Relaxed surfaces of MgN2Ti2O (P4/nmm)

Miller indices refer to the conventional cell with roughly a = 3.0 Å, c = 12.8 Å. A slab's termination, or an adsorbate's site, needn't be the most stable one. Unless it was free, the lattice is the bulk crystal's, which may come from another functional.

A (001) slab with Mg2O2 beyond the crystal's formula (4 Mg, 4 N, 4 O and 4 Ti atoms), relaxed in r2SCAN:
16
Lattice="2.9771 0 0 0 2.9771 0 0 0 29.6501" pbc="T T F"
O 2.233 2.233 7.33
Mg 0.744 0.744 7.374
O 0.744 0.744 9.456
Mg 2.233 2.233 9.453
N 2.233 2.233 11.609
Ti 0.744 0.744 11.709
N 0.744 0.744 13.762
Ti 2.233 2.233 13.764
Ti 0.744 0.744 15.886
N 2.233 2.233 15.888
Ti 2.233 2.233 17.941
N 0.744 0.744 18.041
Mg 0.744 0.744 20.197
O 2.233 2.233 20.194
O 0.744 0.744 22.32
Mg 2.233 2.233 22.276

A (001) slab (2 Mg, 4 N, 2 O and 4 Ti atoms), relaxed in r2SCAN:
12
Lattice="2.9771 0 0 0 2.9771 0 0 0 25.4419" pbc="T T F"
O 0.744 0.744 7.327
Mg 2.233 2.233 7.375
N 2.233 2.233 9.507
Ti 0.744 0.744 9.602
N 0.744 0.744 11.657
Ti 2.233 2.233 11.661
Ti 0.744 0.744 13.781
N 2.233 2.233 13.785
Ti 2.233 2.233 15.84
N 0.744 0.744 15.935
Mg 0.744 0.744 18.067
O 2.233 2.233 18.115
